Relaxed surfaces of ScTaC2 (R-3m)

Miller indices refer to the conventional cell with roughly a = 3.2 Å, c = 15.8 Å. A slab's termination, or an adsorbate's site, needn't be the most stable one. Unless it was free, the lattice is the bulk crystal's, which may come from another functional.

A (10-14) slab with H added as an adsorbate (C16HSc8Ta8), relaxed in r2SCAN with the first 16 atoms held:
33
Lattice="6.387 0 0 0 6.454 0 0 0 21.8067" pbc="T T F"
Sc 1.597 1.714 6.24
Sc 4.79 1.714 6.24
C 0 3.429 6.2
C 3.194 3.429 6.2
C 0 0.015 6.3
C 3.194 0.015 6.3
Ta 1.597 4.916 6.403
Ta 4.79 4.916 6.403
Ta 0 0.106 8.516
Ta 3.194 0.106 8.516
Sc 0 3.275 8.546
Sc 3.194 3.275 8.546
C 1.597 4.966 8.463
C 4.79 4.966 8.463
C 1.597 1.61 8.566
C 4.79 1.61 8.566
Ta 4.79 1.602 10.746
C 3.197 0.098 10.756
C 6.383 0.098 10.756
Ta 1.597 1.609 10.788
Sc 1.597 4.909 10.771
Sc 4.79 4.892 10.754
C 0.002 3.202 10.858
C 3.191 3.202 10.858
Ta 3.235 3.204 12.893
Ta 6.346 3.204 12.893
Sc 3.216 0.009 13.043
Sc 6.364 0.009 13.043
C 1.597 1.694 13.002
C 4.79 1.699 13.037
C 4.79 4.73 13.102
C 1.597 4.751 13.211
H 1.597 5.211 14.234
